Relaxed point defects in K2Sn2O3 (Pmna)

Each is one defect in a periodic cell, named by the atoms that it adds and removes. Nearby atoms may have rearranged, and its site needn't be the most stable one. Unless it was free, the lattice is the bulk crystal's, which may come from another functional.

One O vacancy (K16O23Sn16, charge +2), loosely relaxed in r2SCAN+rVV10:
55
Lattice="0 0 11.6159 -5.9699 -8.2894 5.8079 5.9699 -8.2894 5.8079" pbc="T T T"
O -1.491 -2.234 4.332
O 1.492 -2.213 4.319
Sn 0.001 -2.048 5.714
K -2.924 -4.075 5.76
K 2.912 -4.071 5.82
O -0.009 -0.013 5.812
O -0.018 -8.29 5.853
Sn 0.017 -6.261 5.865
O -1.553 -6.022 7.237
O 1.498 -6.033 7.259
K 0.019 -0.064 8.641
K 0.103 -8.388 8.724
O 2.996 -8.29 8.67
Sn 2.971 -6.261 8.661
K 0.075 -4.071 8.696
Sn -2.979 -10.303 8.767
Sn 2.99 -10.338 8.756
K 5.92 -8.35 8.757
O -3.008 -8.209 8.758
Sn -2.707 -6.249 8.847
O 1.499 -10.532 10.149
O -1.498 -10.512 10.151
O -1.489 -2.227 10.165
O 1.492 -2.209 10.201
Sn -0.266 -14.539 11.498
Sn 0.006 -10.357 11.536
O 0.014 -16.501 11.568
K 2.99 -8.317 11.6
Sn -0.013 -2.017 11.555
K -3.009 -8.359 11.684
O 0.035 -8.322 11.657
Sn -0.018 -6.299 11.699
O -1.515 -6.05 13.046
O -1.425 -14.315 13.101
O 1.491 -5.999 13.066
Sn 3.002 -6.295 14.432
O -2.981 -8.303 14.51
K -0.009 -8.315 14.534
O 2.952 -8.317 14.484
Sn -2.988 -6.265 14.453
K -0.005 -4.141 14.502
K -0.063 -12.359 14.569
Sn 2.971 -10.353 14.596
Sn -2.992 -10.338 14.606
O -1.502 -10.52 15.992
O 1.484 -10.528 15.989
K -2.985 -12.432 17.438
Sn -0.011 -10.336 17.376
K -2.937 -8.351 17.373
K 2.886 -8.382 17.411
Sn 0.005 -14.556 17.489
K 2.967 -12.397 17.482
O -1.473 -14.338 18.891
O 1.492 -14.342 18.876
K 0.016 -12.4 20.268

One Sn vacancy (K16O24Sn15, charge -2), loosely relaxed in r2SCAN+rVV10:
55
Lattice="0 0 11.6159 -5.9699 -8.2894 5.8079 5.9699 -8.2894 5.8079" pbc="T T T"
K 0.002 -4.13 2.908
O -1.522 -2.313 4.419
O 1.518 -2.305 4.414
Sn 0 -2.04 5.755
K -3.298 -8.039 5.897
K 3.296 -8.042 5.894
Sn 0.001 -6.283 5.851
O -1.453 -6.076 7.24
O 1.451 -6.075 7.244
K 0.001 -8.307 8.647
K -0.002 -12.459 8.729
K 0.001 -4.193 8.667
Sn -3.012 -10.336 8.789
Sn 3.012 -10.337 8.791
O -2.949 -8.319 8.75
O 2.953 -8.319 8.75
Sn -2.862 -6.232 8.756
Sn 2.864 -6.233 8.757
K -0.001 -0.009 8.803
O -1.479 -10.598 10.145
O 1.477 -10.589 10.144
O -1.507 -2.403 10.057
O 1.506 -2.4 10.059
Sn -0.001 -10.32 11.537
Sn -0.002 -2.147 11.475
O 0 -0.186 11.478
K -2.999 -8.302 11.615
O -0.007 -8.278 11.552
K 3.001 -8.303 11.612
O 5.968 -8.29 11.639
K -2.915 -12.51 11.674
K 2.907 -12.513 11.676
Sn 0.002 -6.229 11.68
O -1.484 -6.085 13.102
O 1.484 -6.086 13.105
O -1.661 -14.185 13.291
O 1.658 -14.185 13.297
K -0.001 -16.136 14.054
K -0.002 -12.498 14.381
K -0.001 -8.3 14.514
Sn -2.997 -6.239 14.453
Sn 2.999 -6.24 14.454
Sn -2.966 -10.325 14.553
Sn 2.963 -10.327 14.552
O -3.024 -8.27 14.568
O 3.023 -8.271 14.567
O -1.484 -10.571 15.935
O 1.484 -10.566 15.939
Sn -0.002 -10.343 17.321
K -2.99 -12.411 17.42
K 2.99 -12.409 17.422
O -0.002 -8.318 17.37
Sn 0.001 -14.547 17.461
O -1.481 -14.321 18.871
O 1.48 -14.32 18.873

One Sn vacancy (K16O24Sn15, charge -1, atomic moments summing to 0.7 μB), loosely relaxed in r2SCAN+rVV10:
55
Lattice="0 0 11.6159 -5.9699 -8.2894 5.8079 5.9699 -8.2894 5.8079" pbc="T T T"
K 0.001 -4.133 2.907
O -1.522 -2.314 4.418
O 1.518 -2.306 4.412
Sn 0.003 -6.286 5.825
Sn 0 -2.051 5.755
K -3.299 -8.052 5.891
K 3.298 -8.052 5.89
O -0.004 -0.014 5.863
O -1.45 -6.069 7.212
O 1.446 -6.068 7.219
K 0.002 -8.333 8.633
K -0.001 -4.166 8.635
Sn -2.805 -6.257 8.745
Sn 2.807 -6.256 8.748
Sn -3.017 -10.342 8.793
Sn 3.016 -10.343 8.797
O -2.943 -8.319 8.762
O 2.947 -8.32 8.765
K -0.001 0 8.81
O -1.48 -10.606 10.136
O 1.477 -10.6 10.14
O -1.511 -2.409 10.063
O 1.51 -2.409 10.062
Sn -0.004 -10.305 11.521
O -0.004 -8.262 11.526
Sn 0 -2.176 11.46
O 0 -0.216 11.516
K -3.01 -8.311 11.626
K 3.01 -8.313 11.625
K -2.9 -12.513 11.675
K 2.894 -12.512 11.675
Sn -0.001 -6.225 11.657
O -1.485 -6.073 13.061
O 1.484 -6.073 13.06
O -1.663 -14.168 13.366
O 1.661 -14.166 13.369
K -0.001 -16.143 14.093
K -0.002 -12.466 14.396
Sn -2.977 -6.228 14.439
Sn 2.976 -6.228 14.439
K 0 -8.299 14.502
Sn -2.966 -10.312 14.56
Sn 2.966 -10.312 14.56
O -3.02 -8.259 14.578
O 3.02 -8.258 14.578
O -1.483 -10.571 15.931
O 1.483 -10.567 15.932
Sn -0.001 -10.339 17.313
K -2.961 -12.402 17.422
K 2.96 -12.402 17.422
O -0.001 -8.313 17.353
Sn 0 -14.56 17.482
O -1.483 -14.32 18.882
O 1.482 -14.321 18.883
K -0.001 -12.457 20.336

One interstitial O atom (K16O25Sn16, charge -2), relaxed in r2SCAN+rVV10:
57
Lattice="0 0 11.6159 -5.9699 -8.2894 5.8079 5.9699 -8.2894 5.8079" pbc="T T T"
K -0.009 -4.159 2.917
O 1.452 -2.223 4.307
O -1.526 -2.23 4.369
Sn -0.006 -2.045 5.729
O 0.014 -8.272 5.817
K -2.969 -8.245 5.78
O 0.003 -0.003 5.831
O -5.869 -8.242 5.882
Sn 0.011 -6.231 5.876
O -1.496 -6.036 7.244
O 1.491 -5.969 7.262
Sn -3.073 -10.308 8.637
O -3.102 -8.248 8.628
Sn -2.994 -6.217 8.631
Sn 2.973 -6.232 8.644
K -0.034 -12.402 8.725
K -0.062 -8.349 8.732
O 2.963 -8.273 8.697
Sn 2.952 -10.32 8.777
K -0.061 -4.063 8.761
K -0.024 -0.084 8.782
O -1.553 -10.486 9.909
O 1.405 -10.518 10.079
O 1.53 -2.22 10.213
O -1.436 -2.206 10.413
K -2.967 -8.375 11.542
O -0.144 -8.27 11.498
K -2.931 -12.355 11.563
Sn -0.034 -10.357 11.595
K 2.989 -4.159 11.599
K -2.958 -4.11 11.599
Sn 0.005 -14.5 11.692
K 2.913 -12.284 11.698
K 2.888 -8.364 11.662
Sn -0.015 -6.26 11.676
Sn 0.081 -2.013 11.686
O -1.494 -14.321 13.082
O 1.49 -14.221 13.067
O 1.489 -10.252 13.065
O 1.492 -6.14 13.07
O -1.493 -6.02 13.08
K 0.067 -12.286 14.438
K -0.021 -16.536 14.543
Sn 3.012 -10.355 14.534
K 0.089 -8.363 14.472
O -2.99 -8.291 14.492
Sn -2.989 -6.252 14.453
Sn 3.001 -6.258 14.462
Sn -2.987 -10.334 14.595
O 3.13 -8.269 14.637
O -1.465 -10.521 15.952
O 1.576 -10.515 16.051
Sn 0.027 -10.319 17.352
K 3.045 -8.35 17.399
Sn 0.003 -14.542 17.49
O -1.496 -14.309 18.861
O 1.49 -14.315 18.879

One interstitial O atom (K16O25Sn16, charge -1, atomic moments summing to 0.7 μB), loosely relaxed in r2SCAN+rVV10:
57
Lattice="0 0 11.6159 -5.9699 -8.2894 5.8079 5.9699 -8.2894 5.8079" pbc="T T T"
K -0.008 -4.147 2.905
O 1.469 -2.225 4.324
O -1.523 -2.224 4.351
Sn -0.014 -2.038 5.719
O -5.939 -8.264 5.843
K -2.986 -8.255 5.796
O 0.003 -8.262 5.816
K 2.999 -8.278 5.811
Sn 0.002 -6.223 5.87
O -1.495 -6.026 7.252
O 1.492 -5.989 7.258
Sn -2.994 -6.224 8.633
Sn 2.98 -6.222 8.648
K -0.025 -12.417 8.717
Sn -3.029 -10.31 8.705
O -3.031 -8.262 8.669
K -0.026 -8.284 8.717
O 2.973 -8.261 8.703
K -0.038 -4.089 8.724
K -0.01 -0.029 8.741
Sn 2.965 -10.303 8.758
O -1.548 -10.497 10.058
O 1.406 -10.507 10.054
O -1.445 -2.228 10.25
O 1.51 -2.223 10.197
Sn -0.012 -10.328 11.538
O -0.085 -8.27 11.526
K -2.946 -12.37 11.6
K -2.973 -8.328 11.58
O 5.969 -8.288 11.633
K -2.967 -4.13 11.608
Sn 0.03 -2.02 11.614
Sn -0.001 -14.514 11.685
K 2.926 -12.327 11.673
K 2.917 -8.356 11.662
Sn -0.005 -6.246 11.676
O -1.495 -14.317 13.072
O 1.49 -14.304 13.06
O 1.505 -10.439 13.073
O 1.493 -6.106 13.069
O -1.491 -6.033 13.07
K -0.007 -16.545 14.526
K 0.057 -12.328 14.457
K 0.06 -8.359 14.47
O -2.988 -8.289 14.498
Sn -2.985 -6.249 14.452
Sn 2.992 -6.23 14.46
Sn -2.981 -10.328 14.605
Sn 2.986 -10.305 14.602
O 3.075 -8.254 14.624
O -1.468 -10.513 15.969
O 1.576 -10.501 16.083
K -2.982 -12.436 17.417
Sn 0.011 -10.303 17.373
Sn 0 -14.537 17.489
O -1.496 -14.318 18.869
O 1.491 -14.319 18.877

One interstitial K atom (K17O24Sn16, charge +1), loosely relaxed in r2SCAN+rVV10:
57
Lattice="0 0 11.6159 -5.9699 -8.2894 5.8079 5.9699 -8.2894 5.8079" pbc="T T T"
K -0.023 -4.126 2.9
O -1.568 -2.252 4.382
O 1.378 -2.337 4.541
K -3.766 -7.365 5.194
O 5.669 -8.081 5.736
K 2.951 -8.275 5.804
Sn -0.15 -2.011 5.836
Sn -0.029 -6.418 5.862
K 2.776 -4.116 5.998
O -1.776 -6.462 6.944
O 1.263 -6.071 7.411
O 4.248 -5.918 7.413
Sn -3.067 -6.364 8.555
K -0.03 -12.424 8.717
O 2.911 -8.303 8.724
K 5.843 -8.274 8.749
K -0.024 -4.12 8.716
Sn 2.935 -10.347 8.779
O -3.212 -8.404 8.775
K 0 -8.393 8.783
Sn 2.788 -6.275 8.78
Sn -3.11 -10.471 9.017
O -1.335 -2.19 10.026
O 1.411 -10.56 10.138
O -1.579 -10.53 10.346
K -2.851 -4.142 11.419
K 2.932 -12.41 11.607
Sn 0.004 -10.325 11.616
K -3.006 -8.268 11.615
O 0.033 -8.279 11.617
K 2.961 -8.271 11.613
O 5.883 -8.266 11.611
Sn 0.102 -6.242 11.578
Sn -0.031 -1.829 11.561
Sn -0.332 -14.331 11.796
O -1.435 -5.909 12.861
O 1.511 -6.003 13.043
O 1.291 -14.312 13.112
Sn -2.899 -6.068 14.209
K -0.031 -12.418 14.524
Sn 3.118 -10.269 14.458
K 0.083 -8.269 14.487
O 3.003 -8.24 14.5
O -2.771 -8.13 14.472
Sn 2.981 -6.194 14.453
Sn -2.953 -10.166 14.678
O 1.649 -10.61 15.82
O -1.363 -10.542 15.942
O -4.272 -10.065 16.262
Sn 0.261 -10.501 17.249
Sn -0.053 -14.511 17.426
K -2.988 -12.425 17.431
O 0.226 -8.461 17.506
K -2.28 -9.158 18.019
O 1.52 -14.324 18.711
O -1.467 -14.276 18.897
K -0.062 -16.449 20.257

One interstitial Sn atom (K16O24Sn17, charge +4), loosely relaxed in r2SCAN+rVV10:
57
Lattice="0 0 11.6159 -5.9699 -8.2894 5.8079 5.9699 -8.2894 5.8079" pbc="T T T"
O 1.067 -2.235 4.26
K -2.852 -4.546 5.643
K 2.723 -4.256 5.581
Sn -0.044 -6.352 5.813
K 3.01 -8.327 5.899
Sn -0.078 -1.838 5.914
O 1.446 -6.001 7.131
O -1.496 -6.202 7.252
Sn 2.915 -6.14 8.474
K -0.123 -8.311 8.631
Sn -3.008 -6.143 8.608
K -0.003 -12.429 8.72
O 2.808 -8.246 8.708
Sn -3.347 -10.173 8.751
O -3.207 -8.163 8.838
K 0.084 -4.244 8.762
Sn 2.955 -10.231 8.998
O -1.738 -10.469 10.017
O 1.552 -2.315 10.203
O -1.457 -2.296 10.318
O 1.341 -10.68 10.357
O 3.84 -10.014 10.948
K 3.436 -7.383 11.236
Sn 0.009 -14.491 11.626
Sn -0.496 -10.558 11.554
K -3.076 -8.178 11.623
O -5.849 -8.124 11.569
Sn 0.129 -1.977 11.603
Sn 0.16 -6.498 11.676
K -2.818 -4.169 11.805
O 0.508 -8.629 11.889
Sn 2.167 -9.921 12.208
O -1.548 -14.372 12.931
O -1.358 -6.31 12.995
O 1.647 -6.054 12.993
O 1.457 -14.222 13.058
O 3.063 -8.669 13.731
O -2.987 -8.398 14.441
Sn 3.054 -6.584 14.369
K 0.052 -4.314 14.429
K -0.056 -16.329 14.489
K -0.046 -12.472 14.517
Sn -2.806 -6.38 14.46
Sn -2.957 -10.419 14.585
K -0.031 -8.411 14.63
K -5.8 -8.219 14.552
Sn 3.127 -10.609 14.722
O -1.424 -10.547 15.937
O 1.531 -10.484 15.869
Sn 0.065 -10.4 17.328
O -5.877 -8.25 17.379
K -2.935 -8.316 17.413
K -2.903 -12.356 17.496
O 0.089 -8.381 17.465
Sn 0.185 -14.368 17.598
O -1.369 -14.289 18.981
O 1.633 -14.271 18.987

One interstitial Sn atom (K16O24Sn17, charge +2), loosely relaxed in r2SCAN+rVV10:
57
Lattice="0 0 11.6159 -5.9699 -8.2894 5.8079 5.9699 -8.2894 5.8079" pbc="T T T"
O 1.456 -2.322 4.157
K 2.943 -4.127 5.6
Sn -0.011 -6.271 5.66
K -2.922 -4.067 5.745
Sn 0.131 -2.012 5.695
O -5.596 -8.238 5.919
O 1.433 -5.896 7.039
O -1.53 -6.093 7.058
Sn -5.433 -8.006 8.057
Sn 2.94 -6.142 8.316
O -3.319 -8.296 8.382
O 2.728 -8.201 8.531
Sn -3.031 -10.396 8.606
K 0.03 -8.299 8.619
Sn -2.84 -6.221 8.565
K 0.047 -4.132 8.618
Sn 3.032 -10.235 8.777
O -1.554 -10.383 9.994
O 1.455 -10.513 10.084
O 1.559 -2.268 10.058
O -1.402 -2.196 10.311
O 4.36 -10.238 10.376
K 4.378 -7.661 10.428
Sn -0.109 -10.418 11.414
Sn 0.082 -14.42 11.456
Sn 0.194 -2.088 11.537
K -2.829 -8.331 11.584
Sn 0.054 -6.331 11.649
O -0.081 -8.386 11.668
K -2.866 -4.092 11.711
O -5.486 -8.295 11.814
K 2.491 -8.713 12.016
O -1.508 -14.432 12.704
O 1.564 -6.196 13.038
O -1.475 -6.038 12.967
O 1.371 -14.391 13.173
Sn 3.168 -6.303 14.317
K 0.011 -4.167 14.433
K 0.023 -12.433 14.527
Sn -2.874 -10.375 14.505
K -5.788 -8.355 14.526
K 0.094 -8.386 14.512
O -2.842 -8.339 14.456
O 3.102 -8.344 14.565
Sn -2.748 -6.302 14.56
Sn 3.136 -10.398 14.678
O -1.42 -10.591 15.939
O 1.569 -10.59 15.953
K -2.908 -12.537 17.289
Sn 0.069 -10.357 17.327
K -2.773 -8.391 17.253
O 0.066 -8.31 17.361
K 2.996 -8.325 17.354
Sn 0.435 -14.506 17.671
O -1.422 -14.493 18.589
O 1.524 -14.233 19.321
K -0.027 -12.315 20.238

One interstitial Sn atom (K16O24Sn17, charge +3, atomic moments summing to 0.8 μB), loosely relaxed in r2SCAN+rVV10:
57
Lattice="0 0 11.6159 -5.9699 -8.2894 5.8079 5.9699 -8.2894 5.8079" pbc="T T T"
O 1.061 -2.228 4.219
K 2.73 -4.236 5.585
K -2.842 -4.535 5.661
O -5.791 -8.217 5.807
Sn -0.039 -6.348 5.828
K 3.016 -8.313 5.888
Sn -0.091 -1.854 5.873
O 1.45 -5.978 7.147
O -1.493 -6.191 7.266
Sn 2.938 -6.145 8.475
Sn -3.004 -6.174 8.641
Sn -3.339 -10.215 8.706
K -0.119 -8.333 8.656
O 2.822 -8.242 8.683
O -3.221 -8.204 8.76
K 0.084 -4.249 8.771
Sn 2.944 -10.236 8.972
O -1.777 -10.424 10.024
O 1.294 -10.633 10.246
O 1.514 -2.302 10.188
O -1.494 -2.101 10.472
O 3.837 -10.031 10.911
K 3.419 -7.415 11.238
Sn -0.476 -10.58 11.498
Sn 0.042 -14.471 11.636
K -3.066 -8.219 11.593
O -5.847 -8.137 11.551
Sn 0.144 -6.512 11.674
Sn 0.154 -1.951 11.667
K -2.818 -4.162 11.814
O 0.469 -8.622 11.864
Sn 2.158 -9.956 12.242
O -1.538 -14.354 12.918
O -1.364 -6.302 13.007
O 1.638 -6.085 12.997
O 1.47 -14.18 13.085
O 3.085 -8.667 13.768
O -2.993 -8.41 14.427
Sn 3.06 -6.599 14.37
K 0.051 -4.328 14.43
K -0.049 -16.334 14.489
K -0.028 -12.435 14.511
Sn -2.823 -6.393 14.457
Sn -2.967 -10.434 14.594
K -0.021 -8.427 14.625
K -5.821 -8.264 14.581
Sn 3.192 -10.633 14.786
O 1.533 -10.478 15.882
O -1.441 -10.545 15.966
Sn 0.073 -10.403 17.339
K -2.915 -8.314 17.411
K -2.923 -12.378 17.479
O 0.075 -8.377 17.474
Sn 0.181 -14.385 17.579
O -1.378 -14.299 18.957
O 1.627 -14.282 18.973
K -0.016 -12.443 20.312

One interstitial Sn atom (K16O24Sn17, charge +1, atomic moments summing to 0.5 μB), loosely relaxed in r2SCAN+rVV10:
57
Lattice="0 0 11.6159 -5.9699 -8.2894 5.8079 5.9699 -8.2894 5.8079" pbc="T T T"
O 1.496 -2.332 4.272
K 2.948 -4.129 5.615
Sn -0.009 -6.266 5.679
Sn 0.116 -2.015 5.749
O -5.688 -8.253 5.844
O -1.533 -6.075 7.054
O 1.402 -5.89 7.088
Sn -5.384 -8.215 8.038
Sn 2.954 -6.142 8.312
O -3.203 -8.265 8.487
O 2.735 -8.208 8.524
K -0.043 -12.321 8.633
Sn -3.063 -10.384 8.631
K 0.003 -8.295 8.623
Sn -2.876 -6.19 8.552
K 0.037 -4.13 8.65
Sn 3.034 -10.238 8.782
O -1.544 -10.422 9.999
O 1.454 -10.507 10.079
O 1.582 -2.246 10.058
O -1.419 -2.17 10.257
O 4.363 -10.241 10.389
K 4.448 -7.664 10.376
Sn -0.106 -10.407 11.423
Sn 0.065 -14.453 11.456
Sn 0.179 -2.157 11.539
K 3.027 -12.363 11.558
O -0.092 -8.366 11.642
K -2.837 -8.33 11.56
Sn 0.04 -6.299 11.635
K -2.85 -4.085 11.691
O -5.495 -8.296 11.863
K 2.49 -8.657 11.972
O -1.58 -14.372 12.641
O 1.567 -6.193 13.007
O -1.459 -6.027 12.992
O 1.394 -14.464 13.107
Sn 3.15 -6.284 14.312
K 0.028 -4.125 14.438
K 0.034 -12.496 14.501
Sn -2.867 -10.368 14.498
K 0.094 -8.367 14.493
O -2.813 -8.328 14.47
O 3.075 -8.322 14.542
Sn 3.114 -10.378 14.643
K -5.802 -8.364 14.563
Sn -2.735 -6.292 14.579
O -1.408 -10.606 15.925
O 1.566 -10.591 15.944
K -2.909 -12.53 17.281
Sn 0.072 -10.355 17.318
K -2.807 -8.387 17.281
K 3.046 -8.335 17.34
O 0.054 -8.308 17.352
Sn 0.44 -14.501 17.695
O -1.416 -14.463 18.605
O 1.551 -14.217 19.329

O in place of one K atom (K15O25Sn16, charge +1), loosely relaxed in r2SCAN+rVV10:
56
Lattice="0 0 11.6159 -5.9699 -8.2894 5.8079 5.9699 -8.2894 5.8079" pbc="T T T"
K 0.017 -4.108 2.905
O 1.448 -2.221 4.318
O -1.498 -5.882 4.369
K 2.957 -4.132 5.712
Sn 0.005 -2.008 5.749
O 5.687 -8.327 5.851
Sn -0.465 -6.563 5.987
O 1.293 -5.996 6.733
O 4.332 -6.037 7.192
O -1.601 -5.891 7.41
Sn 2.711 -6.234 8.373
O 2.751 -8.255 8.628
K 5.892 -8.288 8.735
K -0.05 -4.109 8.708
K -0.086 -12.412 8.833
Sn -2.998 -10.309 8.751
Sn 2.954 -10.301 8.804
K -0.075 -8.456 8.834
Sn -3.104 -6.306 8.761
K -0.014 -0.098 8.845
O -2.862 -8.296 8.856
O 1.422 -2.198 10.089
O -1.521 -10.557 10.201
O 1.459 -10.542 10.176
O 4.433 -10.295 10.215
O -1.514 -2.321 10.226
Sn -0.018 -10.374 11.587
K -2.92 -8.477 11.588
K 3.024 -8.253 11.605
Sn 0.027 -2.038 11.579
Sn -0.014 -14.618 11.739
K 2.887 -12.427 11.654
O -0.031 -8.324 11.656
O -5.79 -8.249 11.743
Sn 0.042 -6.296 11.673
K 2.9 -4.184 11.67
O -1.523 -5.919 12.978
O 1.475 -6.113 13.119
O 1.323 -14.456 13.27
O -2.584 -8.491 14.392
K -0.033 -12.54 14.545
K 0.186 -8.469 14.482
O 3.028 -8.366 14.481
Sn -2.65 -6.556 14.453
Sn 3.006 -6.325 14.467
Sn -2.963 -10.493 14.646
Sn 3.003 -10.418 14.613
O -1.504 -10.876 16.003
O 1.462 -10.593 15.97
O -0.041 -8.406 17.208
Sn -0.056 -10.461 17.348
K 2.907 -8.368 17.354
K 2.999 -12.372 17.487
Sn 0.24 -14.537 17.821
O -1.48 -14.368 18.87
O 1.513 -14.376 19.602

O in place of one K atom (K15O25Sn16, charge -1), loosely relaxed in r2SCAN+rVV10:
56
Lattice="0 0 11.6159 -5.9699 -8.2894 5.8079 5.9699 -8.2894 5.8079" pbc="T T T"
O -0.107 -0.18 0.323
K -0.051 -4.151 2.981
O 1.497 -2.225 4.358
O -1.429 -2.051 4.354
K -2.88 -8.244 5.823
Sn 0.004 -2.039 5.786
Sn 0.01 -6.2 5.89
O -1.442 -6.191 7.304
O 1.516 -5.986 7.29
O 3.136 -8.208 8.6
Sn 3.099 -6.189 8.556
K 0.055 -12.368 8.704
K 0.07 -8.23 8.715
Sn -2.876 -6.194 8.728
K 0.001 -4.114 8.677
Sn -2.928 -10.262 8.837
Sn 3.063 -10.279 8.779
K -5.867 -8.38 8.894
O -2.89 -8.225 8.924
O 1.456 -10.238 9.996
O 0.722 -14.365 10.172
O -1.475 -10.562 10.239
O -1.463 -2.227 10.156
O 1.53 -2.167 10.187
Sn 0.12 -10.318 11.516
K -3.033 -12.347 11.583
K 3.042 -8.25 11.587
Sn 0.017 -2.184 11.561
O -5.895 -8.284 11.739
O 0.021 -8.279 11.69
K -2.915 -8.221 11.734
Sn 0.053 -6.23 11.701
Sn 0.135 -14.794 11.929
O -1.541 -14.161 12.761
O -1.452 -6.018 13.028
O 1.51 -5.994 13.129
O 1.39 -14.473 13.401
Sn 3.062 -6.19 14.439
K 0.056 -12.35 14.487
Sn 3.04 -10.288 14.533
K 0.02 -8.193 14.51
O 3.059 -8.234 14.528
Sn -2.977 -6.107 14.531
Sn -2.957 -10.219 14.6
K -5.911 -8.226 14.558
O -2.943 -8.184 14.614
O 1.532 -10.491 15.923
O -1.46 -10.496 15.972
Sn 0.06 -10.287 17.333
K -2.934 -12.398 17.409
K 3.003 -12.4 17.444
K 3.001 -8.298 17.376
O 0.07 -8.247 17.375
Sn 0.075 -14.526 17.493
O -1.489 -14.275 18.788
O 1.574 -14.262 18.843

O in place of one K atom (K15O25Sn16, charge -3), relaxed in r2SCAN+rVV10:
56
Lattice="0 0 11.6159 -5.9699 -8.2894 5.8079 5.9699 -8.2894 5.8079" pbc="T T T"
K 0.014 -4.105 2.974
O -1.357 -1.932 4.272
O 1.556 -2.326 4.44
K -3.061 -8.284 5.839
Sn 0.016 -6.254 5.841
Sn 0.012 -2.026 5.766
O 1.544 -5.957 7.187
O -1.373 -6.38 7.314
O -4.469 -6.233 7.263
O 2.873 -8.348 8.517
Sn 3.04 -6.321 8.545
K -5.93 -8.243 8.634
Sn -2.956 -6.213 8.584
K 0.004 -4.18 8.633
Sn 3.011 -10.368 8.832
K 0.039 -8.337 8.786
K 0.061 -12.386 8.893
Sn -2.934 -10.263 8.869
O -3.094 -8.235 8.895
O -1.458 -2.304 10.093
O 1.552 -2.349 10.095
O -1.437 -10.327 10.22
O 1.513 -10.345 10.169
O 0.071 -8.025 11.47
Sn 0.046 -2.231 11.531
Sn 0.098 -14.494 11.562
K -2.819 -12.437 11.613
O -0.14 -12.437 11.614
K 2.911 -8.296 11.574
K -2.946 -4.145 11.609
Sn 0.096 -10.385 11.66
K -2.8 -8.246 11.666
Sn 0.056 -6.057 11.691
O -5.778 -8.294 11.813
O 0.079 -0.264 11.756
O -1.444 -14.55 12.989
O -1.45 -5.977 13.128
O 1.558 -5.939 13.131
K 0.06 -12.483 14.335
O 3.03 -8.312 14.445
K 0.058 -8.216 14.383
Sn 3.024 -10.381 14.481
Sn 3.067 -6.26 14.479
Sn -2.942 -6.2 14.54
Sn -2.905 -10.32 14.557
K -5.909 -8.359 14.637
O -2.94 -8.269 14.574
O 1.561 -10.634 15.911
O -1.451 -10.567 15.979
O 0.214 -8.271 17.189
Sn 0.095 -10.3 17.294
K -2.9 -12.434 17.424
K 3.167 -8.332 17.363
Sn 0.093 -14.553 17.541
O -1.447 -14.3 18.866
O 1.563 -14.235 18.924

O in place of one K atom (K15O25Sn16, charge -2, atomic moments summing to 0.7 μB), loosely relaxed in r2SCAN+rVV10:
56
Lattice="0 0 11.6159 -5.9699 -8.2894 5.8079 5.9699 -8.2894 5.8079" pbc="T T T"
K 0.013 -4.106 2.964
O -1.359 -1.955 4.267
O 1.557 -2.322 4.43
K -2.994 -8.268 5.842
Sn 0.014 -2.034 5.758
Sn 0.017 -6.25 5.851
O 1.551 -5.962 7.19
O -1.369 -6.348 7.329
O -4.469 -6.238 7.294
O 2.894 -8.345 8.522
Sn 3.023 -6.319 8.571
Sn -2.945 -6.214 8.602
K 0.008 -4.18 8.641
K -5.927 -8.258 8.663
Sn 3.021 -10.367 8.817
Sn -2.953 -10.262 8.842
K 0.044 -8.322 8.752
K 0.075 -12.405 8.86
O -3.076 -8.236 8.891
O 1.51 -10.331 10.14
O -1.451 -2.276 10.096
O 1.546 -2.336 10.096
O -1.439 -10.354 10.175
Sn 0.05 -2.15 11.499
K -2.823 -12.435 11.613
O -0.09 -12.436 11.611
Sn 0.078 -10.353 11.57
K 2.974 -8.311 11.573
O 0.066 -8.145 11.561
K -2.942 -4.143 11.613
Sn 0.088 -14.515 11.653
K -2.868 -8.267 11.661
Sn 0.052 -6.137 11.72
O 0.09 -0.142 11.658
O -5.8 -8.289 11.764
O -1.445 -14.53 13.03
O -1.446 -6.005 13.127
O 1.549 -5.96 13.124
K 0.07 -12.464 14.365
K 0.058 -8.262 14.445
O 3.026 -8.309 14.448
Sn 3.022 -10.37 14.499
Sn 3.064 -6.264 14.466
Sn -2.946 -6.21 14.529
Sn -2.906 -10.318 14.565
K -5.91 -8.318 14.577
O -2.945 -8.273 14.575
O 1.554 -10.61 15.921
O -1.445 -10.554 15.977
O 0.185 -8.28 17.249
Sn 0.087 -10.314 17.315
K -2.901 -12.435 17.421
K 3.106 -8.314 17.366
Sn 0.086 -14.544 17.522
O -1.44 -14.312 18.868
O 1.558 -14.26 18.913

O in place of one Sn atom (K16O25Sn15, charge -2), loosely relaxed in r2SCAN+rVV10:
56
Lattice="0 0 11.6159 -5.9699 -8.2894 5.8079 5.9699 -8.2894 5.8079" pbc="T T T"
O -1.496 -2.277 4.35
O 1.539 -2.319 4.456
Sn -0.025 -2.066 5.748
Sn -0.031 -6.302 5.837
K -2.981 -4.171 5.84
K 3.214 -8.038 5.883
O -0.009 -0.04 5.953
O 1.423 -6.05 7.215
O -1.465 -6.221 7.275
K 0.051 -8.369 8.643
K -0.006 -4.209 8.626
O -3.13 -8.313 8.674
O 2.928 -8.299 8.729
K 0.012 -12.511 8.788
Sn -3.066 -10.344 8.769
Sn 3.011 -10.317 8.757
Sn -2.748 -6.316 8.834
Sn 2.812 -6.22 8.764
O -1.575 -2.53 9.984
O 1.462 -2.418 10.046
O 1.486 -10.563 10.125
O -1.476 -10.526 10.055
Sn -0.098 -2.278 11.441
Sn -0.017 -10.324 11.491
O 0.004 -8.285 11.542
O -0.156 -0.331 11.465
K -3.036 -8.334 11.642
K 2.98 -8.31 11.592
Sn -0.016 -6.233 11.646
K 2.948 -4.124 11.618
K -2.899 -12.508 11.656
O 1.419 -14.363 12.197
O -1.499 -6.138 13.069
O 1.461 -6.087 13.085
O -1.714 -14.119 13.318
O 1.679 -13.83 13.554
K 0.039 -15.976 13.865
K -0.177 -12.356 14.401
Sn -3.019 -6.23 14.428
Sn 2.967 -6.239 14.445
Sn -3.012 -10.316 14.55
Sn 2.905 -10.333 14.509
O -3.115 -8.267 14.54
K -0.027 -8.286 14.493
K -0.024 -4.155 14.521
O 2.991 -8.27 14.589
K 5.916 -8.291 14.646
O 1.423 -10.613 15.893
O -1.559 -10.473 15.987
Sn -0.011 -10.344 17.318
K 2.92 -12.436 17.403
K -3.294 -8.274 17.398
O 0.127 -8.325 17.357
Sn -0.033 -14.588 17.456
O 1.465 -14.297 18.832
O -1.499 -14.312 18.879
